Relaxed structures: P63/mmc MoSe2(0001) on R-3c CaCO3(0001)

9 cells of MoSe2(0001) on 4 of CaCO3(0001), with [1-210] along [1-210]; the film is strained by +0.8% and +0.8% in the plane and −0.1% along its normal. The learned potential PET-MAD placed the film on the substrate, for up to three pairs of terminations. DFT then relaxed up to 6 Å on each side of the interface, with the rest of the substrate held and the rest of the film rigid, and the same atoms of each slab alone.

The interface (28 C, 28 Ca, 36 Mo, 84 O and 72 Se atoms), relaxed in r2SCAN+rVV10:
248
Lattice="-10.0129 0 0 5.0064 -8.6714 0 0 0 57.6" pbc="T T F"
O -0.975 -7.702 6.94
Ca -0.009 -5.676 6.902
O -3.478 -3.366 6.94
Ca -2.512 -1.34 6.902
O -2.382 -6.046 7.262
O -4.885 -1.711 7.262
O 3.72 -7.646 7.416
C -2.137 -7.304 7.386
O 1.216 -3.31 7.416
C -4.64 -2.968 7.386
O 1.543 -8.08 7.53
C 2.522 -7.225 7.495
O 2.207 -5.974 7.478
O -0.96 -3.744 7.53
C 0.018 -2.89 7.495
O -0.296 -1.639 7.478
O -2.88 -8.118 7.998
O -5.383 -3.783 7.998
Ca -4.856 -8.603 8.932
Ca -2.757 -4.474 8.861
Ca -7.36 -4.267 8.932
Ca -5.26 -0.138 8.861
O -1.286 -5.86 10.144
O -3.79 -1.525 10.144
O 0.649 -6.951 10.215
C 0.004 -5.836 10.214
O -1.854 -2.615 10.215
C -2.499 -1.5 10.214
O 0.634 -4.717 10.266
O -1.869 -0.382 10.266
O -4.4 -6.931 10.439
O -6.3 -5.789 10.367
C -5.022 -5.808 10.45
O -6.903 -2.595 10.439
O -8.803 -1.453 10.367
C -7.525 -1.472 10.45
O -4.346 -4.724 10.537
O -6.85 -0.388 10.537
Ca -2.503 -7.226 11.725
Ca 2.503 -7.226 11.725
Ca -5.006 -2.89 11.725
Ca 0 -2.89 11.725
O -0.645 -7.553 13.123
O 4.361 -7.553 13.123
O -3.149 -5.454 13.123
O 1.858 -5.454 13.123
O -6.219 -4.336 13.123
C -2.503 -4.336 13.123
O -1.212 -4.336 13.123
C 2.503 -4.336 13.123
O -3.149 -3.218 13.123
O 1.858 -3.218 13.123
O -5.652 -1.118 13.123
O -0.645 -1.118 13.123
O -8.722 0 13.123
C -5.006 0 13.123
O -3.716 0 13.123
C 0 0 13.123
Ca -5.006 -5.781 14.522
Ca 0 -5.781 14.522
Ca -7.51 -1.445 14.522
Ca -2.503 -1.445 14.522
O -1.858 -8.344 15.921
O 3.149 -8.344 15.921
O -3.794 -7.226 15.921
C -2.503 -7.226 15.921
O 1.212 -7.226 15.921
C 2.503 -7.226 15.921
O -1.858 -6.108 15.921
O 3.149 -6.108 15.921
O -4.361 -4.008 15.921
O 0.645 -4.008 15.921
O -6.297 -2.89 15.921
C -5.006 -2.89 15.921
O -1.291 -2.89 15.921
C 0 -2.89 15.921
O -4.361 -1.773 15.921
O 0.645 -1.773 15.921
Ca -2.503 -4.336 17.319
Ca 2.503 -4.336 17.319
Ca -5.006 0 17.319
Ca 0 0 17.319
O -5.652 -6.899 18.718
O -0.645 -6.899 18.718
C -5.006 -5.781 18.718
O -3.716 -5.781 18.718
C 0 -5.781 18.718
O 1.291 -5.781 18.718
O -5.652 -4.663 18.718
O -0.645 -4.663 18.718
O -8.155 -2.563 18.718
O -3.149 -2.563 18.718
C -7.51 -1.445 18.718
O -6.219 -1.445 18.718
C -2.503 -1.445 18.718
O -1.212 -1.445 18.718
O -8.155 -0.327 18.718
O -3.149 -0.327 18.718
Ca -0.024 -2.885 20.03
Ca 2.423 -7.265 20.14
Ca -2.429 -7.246 20.172
Ca -4.972 -2.848 20.179
C -4.976 -8.64 21.449
O 3.063 -5.465 21.419
O 1.186 -4.295 21.356
C 2.468 -4.325 21.415
O -1.899 -3.228 21.379
O 0.613 -1.108 21.358
O 3.753 -8.573 21.54
O -4.285 -7.561 21.479
C -2.508 -4.351 21.536
O -6.866 -3.243 21.494
O -1.837 -5.446 21.648
O -3.794 -4.366 21.608
O -4.221 -1.074 21.643
O -6.252 -0.136 21.593
C -4.972 -0.025 21.662
O 0.581 -7.523 21.771
Ca -5.202 -5.886 22.828
Ca -7.773 -1.62 22.978
Ca -2.168 -1.51 22.987
Ca 0.136 -5.484 23.058
O 1.174 -3.506 24.036
O -1.048 -3.6 24.091
C 0.061 -2.89 24.096
O -0.018 -1.622 24.058
O -2.391 -8.465 24.317
O -3.589 -6.57 24.284
O -5.058 -4.128 24.34
O -5.883 -2.04 24.271
O 2.222 -8.567 24.403
C -2.494 -7.206 24.395
O 3.459 -6.714 24.358
C -4.917 -2.863 24.379
C 2.356 -7.279 24.479
O -3.722 -2.391 24.6
O 1.252 -6.629 24.714
O -1.412 -6.516 24.657
Ca -0.043 -8.579 24.769
Ca -2.829 -4.524 25.004
Se 0.006 -5.975 27.643
Se 3.33 -5.976 27.627
Se -1.661 -3.092 27.646
Se 1.673 -3.096 27.628
Se -3.347 -0.192 27.648
Se -0.003 -0.196 27.615
Se -3.336 -5.991 27.672
Se -5.014 -3.093 27.657
Se -6.662 -0.197 27.653
Mo -5.022 -6.952 29.283
Mo -1.653 -6.94 29.3
Mo 1.669 -6.934 29.289
Mo -6.678 -4.059 29.291
Mo 0.008 -4.056 29.289
Mo -3.34 -4.049 29.3
Mo -8.351 -1.165 29.275
Mo -5.003 -1.169 29.303
Mo -1.665 -1.157 29.273
Se -3.343 -5.986 30.935
Se 0.007 -5.975 30.947
Se 3.337 -5.984 30.939
Se -5.009 -3.096 30.948
Se -1.663 -3.082 30.931
Se 1.668 -3.085 30.932
Se -6.68 -0.204 30.936
Se -3.328 -0.198 30.934
Se -0.003 -0.204 30.926
Se -5.003 -6.947 34.226
Se -1.665 -6.947 34.226
Se 1.672 -6.947 34.226
Se -6.672 -4.056 34.226
Se -3.334 -4.056 34.226
Se 0.003 -4.056 34.226
Se -8.341 -1.166 34.226
Se -5.003 -1.166 34.226
Se -1.665 -1.166 34.226
Mo -3.334 -5.983 35.878
Mo 0.004 -5.983 35.878
Mo 3.341 -5.983 35.878
Mo -5.003 -3.093 35.878
Mo -1.665 -3.093 35.878
Mo 1.673 -3.093 35.878
Mo -6.672 -0.202 35.878
Mo -3.334 -0.202 35.878
Mo 0.004 -0.202 35.878
Se -5.004 -6.948 37.529
Se -1.666 -6.948 37.529
Se 1.671 -6.948 37.529
Se -6.672 -4.057 37.529
Se -3.335 -4.057 37.529
Se 0.003 -4.057 37.529
Se -8.341 -1.167 37.529
Se -5.004 -1.167 37.529
Se -1.666 -1.167 37.529
Se -3.334 -5.986 40.779
Se 0.003 -5.986 40.779
Se 3.341 -5.986 40.779
Se -5.003 -3.095 40.779
Se -1.665 -3.095 40.779
Se 1.672 -3.095 40.779
Se -6.672 -0.204 40.779
Se -3.334 -0.204 40.779
Se 0.003 -0.204 40.779
Mo -5.003 -6.949 42.428
Mo -1.666 -6.949 42.428
Mo 1.672 -6.949 42.428
Mo -6.672 -4.059 42.428
Mo -3.335 -4.059 42.428
Mo 0.003 -4.059 42.428
Mo -8.341 -1.168 42.428
Mo -5.003 -1.168 42.428
Mo -1.666 -1.168 42.428
Se -3.334 -5.985 44.078
Se 0.004 -5.985 44.078
Se 3.342 -5.985 44.078
Se -5.002 -3.094 44.078
Se -1.665 -3.094 44.078
Se 1.673 -3.094 44.078
Se -6.671 -0.204 44.078
Se -3.334 -0.204 44.078
Se 0.004 -0.204 44.078
Se -5.008 -6.944 47.358
Se -1.67 -6.944 47.358
Se 1.667 -6.944 47.358
Se -6.677 -4.054 47.358
Se -3.339 -4.054 47.358
Se -0.001 -4.054 47.358
Se -8.345 -1.163 47.358
Se -5.008 -1.163 47.358
Se -1.67 -1.163 47.358
Mo -3.339 -5.98 48.999
Mo -0.002 -5.98 48.999
Mo 3.336 -5.98 48.999
Mo -5.008 -3.09 48.999
Mo -1.67 -3.09 48.999
Mo 1.667 -3.09 48.999
Mo -6.677 -0.199 48.999
Mo -3.339 -0.199 48.999
Mo -0.002 -0.199 48.999
Se -5.008 -6.943 50.645
Se -1.671 -6.943 50.645
Se 1.667 -6.943 50.645
Se -6.677 -4.053 50.645
Se -3.34 -4.053 50.645
Se -0.002 -4.053 50.645
Se -8.346 -1.162 50.645
Se -5.008 -1.162 50.645
Se -1.671 -1.162 50.645

The strained slab of P63/mmc MoSe2(0001) alone (36 Mo and 72 Se atoms), relaxed in r2SCAN+rVV10:
108
Lattice="-10.0129 0 0 5.0064 -8.6714 0 0 0 36" pbc="T T F"
Se -3.305 -6.015 6.523
Se 0.033 -6.015 6.523
Se 3.371 -6.015 6.523
Se -4.973 -3.124 6.523
Se -1.636 -3.124 6.523
Se 1.702 -3.124 6.523
Se -6.642 -0.234 6.523
Se -3.304 -0.234 6.523
Se 0.033 -0.234 6.523
Mo -4.973 -6.978 8.169
Mo -1.636 -6.979 8.169
Mo 1.702 -6.978 8.169
Mo -6.642 -4.088 8.169
Mo -3.304 -4.088 8.169
Mo 0.033 -4.088 8.169
Mo -8.311 -1.198 8.169
Mo -4.973 -1.198 8.169
Mo -1.635 -1.198 8.169
Se -3.305 -6.015 9.817
Se 0.033 -6.015 9.817
Se 3.371 -6.015 9.817
Se -4.973 -3.124 9.817
Se -1.636 -3.124 9.817
Se 1.702 -3.124 9.817
Se -6.642 -0.234 9.817
Se -3.304 -0.234 9.817
Se 0.033 -0.234 9.817
Se -4.972 -6.988 13.079
Se -1.634 -6.988 13.079
Se 1.704 -6.988 13.079
Se -6.641 -4.097 13.079
Se -3.303 -4.097 13.079
Se 0.035 -4.097 13.079
Se -8.309 -1.207 13.079
Se -4.972 -1.207 13.079
Se -1.634 -1.207 13.079
Mo -3.303 -6.024 14.731
Mo 0.035 -6.024 14.731
Mo 3.373 -6.024 14.731
Mo -4.971 -3.134 14.731
Mo -1.634 -3.134 14.731
Mo 1.704 -3.134 14.731
Mo -6.64 -0.243 14.731
Mo -3.303 -0.243 14.731
Mo 0.035 -0.243 14.731
Se -4.972 -6.989 16.382
Se -1.635 -6.989 16.382
Se 1.703 -6.989 16.382
Se -6.641 -4.098 16.382
Se -3.304 -4.098 16.382
Se 0.034 -4.098 16.382
Se -8.31 -1.208 16.382
Se -4.972 -1.208 16.382
Se -1.635 -1.208 16.382
Se -3.303 -6.027 19.632
Se 0.035 -6.027 19.632
Se 3.372 -6.027 19.632
Se -4.972 -3.136 19.632
Se -1.634 -3.136 19.632
Se 1.704 -3.136 19.632
Se -6.641 -0.246 19.632
Se -3.303 -0.246 19.632
Se 0.035 -0.246 19.632
Mo -4.972 -6.99 21.281
Mo -1.634 -6.99 21.281
Mo 1.703 -6.99 21.281
Mo -6.641 -4.1 21.281
Mo -3.303 -4.1 21.281
Mo 0.034 -4.1 21.281
Mo -8.31 -1.209 21.281
Mo -4.972 -1.209 21.281
Mo -1.634 -1.209 21.281
Se -3.302 -6.026 22.931
Se 0.035 -6.026 22.931
Se 3.373 -6.026 22.931
Se -4.971 -3.135 22.931
Se -1.634 -3.135 22.931
Se 1.704 -3.135 22.931
Se -6.64 -0.245 22.931
Se -3.302 -0.245 22.931
Se 0.035 -0.245 22.931
Se -4.976 -6.985 26.211
Se -1.639 -6.985 26.211
Se 1.699 -6.985 26.211
Se -6.645 -4.095 26.211
Se -3.308 -4.095 26.211
Se 0.03 -4.095 26.211
Se -8.314 -1.204 26.211
Se -4.976 -1.204 26.211
Se -1.639 -1.204 26.211
Mo -3.308 -6.021 27.852
Mo 0.03 -6.021 27.852
Mo 3.367 -6.021 27.852
Mo -4.977 -3.131 27.852
Mo -1.639 -3.131 27.852
Mo 1.698 -3.131 27.852
Mo -6.646 -0.24 27.852
Mo -3.308 -0.24 27.852
Mo 0.03 -0.24 27.852
Se -4.977 -6.984 29.498
Se -1.639 -6.984 29.498
Se 1.698 -6.984 29.498
Se -6.646 -4.094 29.498
Se -3.308 -4.094 29.498
Se 0.029 -4.094 29.498
Se -8.315 -1.203 29.498
Se -4.977 -1.203 29.498
Se -1.639 -1.203 29.498

The interface (28 C, 28 Ca, 36 Mo, 84 O and 72 Se atoms), relaxed in r2SCAN+rVV10:
248
Lattice="-10.0129 0 0 5.0064 -8.6714 0 0 0 60.48" pbc="T T F"
O -1.289 -7.001 7.8
O -3.792 -2.665 7.8
C -2.481 -7.444 7.897
O -5.22 -4.378 7.913
C -4.984 -3.108 7.897
O -7.723 -0.042 7.913
O -3.483 -6.641 8.086
O -5.986 -2.305 8.086
Ca -2.85 -4.539 8.857
Ca -5.353 -0.203 8.857
Ca -4.689 -8.437 9.113
Ca -7.192 -4.101 9.113
O 0.706 -4.651 10.059
O -1.798 -0.315 10.059
O 0.56 -6.883 10.237
C -0.003 -5.729 10.221
O -1.943 -2.547 10.237
C -2.506 -1.393 10.221
O -6.343 -5.82 10.387
O -1.275 -5.609 10.4
O -8.847 -1.484 10.387
O -3.778 -1.274 10.4
C -5.07 -5.79 10.581
O -4.438 -4.677 10.59
C -7.573 -1.455 10.581
O -6.941 -0.341 10.59
O -4.442 -6.893 10.746
O -6.945 -2.558 10.746
Ca 2.434 -7.308 11.714
Ca -0.069 -2.973 11.714
Ca -2.427 -7.146 11.86
Ca -4.93 -2.81 11.86
O -0.645 -7.553 13.221
O 4.361 -7.553 13.221
O -3.149 -5.454 13.221
O 1.858 -5.454 13.221
O -6.219 -4.336 13.221
C -2.503 -4.336 13.221
O -1.212 -4.336 13.221
C 2.503 -4.336 13.221
O -3.149 -3.218 13.221
O 1.858 -3.218 13.221
O -5.652 -1.118 13.221
O -0.645 -1.118 13.221
O -8.722 0 13.221
C -5.006 0 13.221
O -3.716 0 13.221
C 0 0 13.221
Ca -5.006 -5.781 14.62
Ca 0 -5.781 14.62
Ca -7.51 -1.445 14.62
Ca -2.503 -1.445 14.62
O -1.858 -8.344 16.018
O 3.149 -8.344 16.018
O -3.794 -7.226 16.018
C -2.503 -7.226 16.018
O 1.212 -7.226 16.018
C 2.503 -7.226 16.018
O -1.858 -6.108 16.018
O 3.149 -6.108 16.018
O -4.361 -4.008 16.018
O 0.645 -4.008 16.018
O -6.297 -2.89 16.018
C -5.006 -2.89 16.018
O -1.291 -2.89 16.018
C 0 -2.89 16.018
O -4.361 -1.773 16.018
O 0.645 -1.773 16.018
Ca -2.503 -4.336 17.416
Ca 2.503 -4.336 17.416
Ca -5.006 0 17.416
Ca 0 0 17.416
O -5.652 -6.899 18.815
O -0.645 -6.899 18.815
C -5.006 -5.781 18.815
O -3.716 -5.781 18.815
C 0 -5.781 18.815
O 1.291 -5.781 18.815
O -5.652 -4.663 18.815
O -0.645 -4.663 18.815
O -8.155 -2.563 18.815
O -3.149 -2.563 18.815
C -7.51 -1.445 18.815
O -6.219 -1.445 18.815
C -2.503 -1.445 18.815
O -1.212 -1.445 18.815
O -8.155 -0.327 18.815
O -3.149 -0.327 18.815
Ca -2.503 -7.226 20.213
Ca 2.503 -7.226 20.213
Ca -5.006 -2.89 20.213
Ca 0 -2.89 20.213
C 4.982 -8.668 21.525
O -4.416 -7.545 21.472
C 2.478 -4.334 21.54
O -6.918 -3.212 21.485
O -9.376 -1.098 21.535
O -6.873 -5.435 21.552
O -1.752 -5.405 21.576
O -3.732 -4.355 21.603
O 1.196 -4.357 21.583
O -4.274 -1.077 21.599
O -6.239 -0.011 21.615
O -1.305 -0.024 21.57
C 0.055 -8.657 21.672
C -2.445 -4.323 21.652
O 0.688 -7.537 21.8
O -1.833 -3.192 21.781
Ca -5.067 -5.859 22.9
Ca -7.588 -1.51 22.903
Ca 0.068 -5.668 23.146
Ca -2.428 -1.322 23.142
O -3.024 -6.035 24.023
O -3.153 -8.254 24.115
O -5.632 -3.945 24.119
O -5.577 -1.729 24.062
C -2.463 -7.177 24.199
C -4.97 -2.852 24.205
O 3.751 -7.433 24.301
O 1.287 -3.106 24.288
O -1.203 -7.207 24.474
O -3.704 -2.857 24.451
C 0.036 -2.936 24.547
O -0.508 -1.77 24.522
C 2.501 -7.29 24.588
O 1.956 -6.125 24.589
O 1.794 -8.348 24.837
O -0.686 -3.985 24.796
Ca -2.768 -4.534 25.715
Ca -5.327 -0.239 25.75
Ca -4.698 -8.52 25.878
Ca -7.177 -4.234 25.871
O -3.93 -6.41 26.62
O -6.552 -2.127 26.674
C -4.992 -5.689 26.781
O -4.871 -4.403 26.755
C -7.602 -1.377 26.788
O -7.427 -0.094 26.778
O -6.145 -6.232 26.878
O -8.777 -1.867 26.852
Se -4.411 -7.345 29.679
Se -1.077 -7.331 29.672
Se 2.259 -7.326 29.673
Se -6.098 -4.421 29.686
Se -2.743 -4.437 29.66
Se 0.601 -4.428 29.666
Se -7.741 -1.543 29.722
Se -4.423 -1.543 29.67
Se -1.067 -1.543 29.665
Mo -2.741 -8.285 31.336
Mo 0.593 -8.289 31.323
Mo 3.929 -8.292 31.319
Mo -4.419 -5.402 31.305
Mo -1.071 -5.399 31.309
Mo 2.26 -5.399 31.322
Mo -6.076 -2.509 31.341
Mo -2.742 -2.505 31.306
Mo 0.593 -2.509 31.325
Se -2.746 -4.436 32.946
Se -4.42 -7.32 32.966
Se -1.07 -7.315 32.969
Se 2.262 -7.326 32.967
Se -6.079 -4.445 32.97
Se 0.589 -4.437 32.965
Se -7.753 -1.544 32.984
Se -4.399 -1.544 32.969
Se -1.081 -1.547 32.963
Se -2.721 -8.276 36.231
Se 0.617 -8.276 36.231
Se 3.954 -8.276 36.231
Se -4.389 -5.386 36.231
Se -1.052 -5.386 36.231
Se 2.286 -5.386 36.231
Se -6.058 -2.495 36.231
Se -2.721 -2.495 36.231
Se 0.617 -2.495 36.231
Mo -4.389 -7.312 37.883
Mo -1.052 -7.312 37.883
Mo 2.286 -7.312 37.883
Mo -6.058 -4.422 37.883
Mo -2.72 -4.422 37.883
Mo 0.617 -4.422 37.883
Mo -7.727 -1.532 37.883
Mo -4.389 -1.532 37.883
Mo -1.052 -1.532 37.883
Se -2.721 -8.277 39.535
Se 0.616 -8.277 39.535
Se 3.954 -8.277 39.535
Se -4.39 -5.386 39.535
Se -1.053 -5.386 39.535
Se 2.285 -5.386 39.535
Se -6.059 -2.496 39.535
Se -2.721 -2.496 39.535
Se 0.616 -2.496 39.535
Se -4.39 -7.315 42.784
Se -1.052 -7.315 42.784
Se 2.286 -7.315 42.784
Se -6.058 -4.424 42.784
Se -2.721 -4.424 42.784
Se 0.617 -4.424 42.784
Se -7.727 -1.534 42.784
Se -4.39 -1.534 42.784
Se -1.052 -1.534 42.784
Mo -2.721 -8.278 44.433
Mo 0.616 -8.278 44.433
Mo 3.954 -8.278 44.433
Mo -4.39 -5.388 44.433
Mo -1.052 -5.388 44.433
Mo 2.285 -5.388 44.433
Mo -6.059 -2.497 44.433
Mo -2.721 -2.497 44.433
Mo 0.616 -2.497 44.433
Se -4.389 -7.314 46.083
Se -1.051 -7.314 46.083
Se 2.286 -7.314 46.083
Se -6.058 -4.424 46.083
Se -2.72 -4.424 46.083
Se 0.617 -4.424 46.083
Se -7.727 -1.533 46.083
Se -4.389 -1.533 46.083
Se -1.051 -1.533 46.083
Se -2.725 -8.274 49.363
Se 0.612 -8.274 49.363
Se 3.95 -8.274 49.363
Se -4.394 -5.383 49.363
Se -1.057 -5.383 49.363
Se 2.281 -5.383 49.363
Se -6.063 -2.493 49.363
Se -2.726 -2.493 49.363
Se 0.612 -2.493 49.363
Mo -4.395 -7.309 51.004
Mo -1.057 -7.309 51.004
Mo 2.281 -7.309 51.004
Mo -6.063 -4.419 51.004
Mo -2.726 -4.419 51.004
Mo 0.612 -4.419 51.004
Mo -7.732 -1.528 51.004
Mo -4.395 -1.528 51.004
Mo -1.057 -1.528 51.004
Se -2.726 -8.272 52.65
Se 0.611 -8.272 52.65
Se 3.949 -8.272 52.65
Se -4.395 -5.382 52.65
Se -1.057 -5.382 52.65
Se 2.28 -5.382 52.65
Se -6.064 -2.491 52.65
Se -2.726 -2.491 52.65
Se 0.611 -2.491 52.65
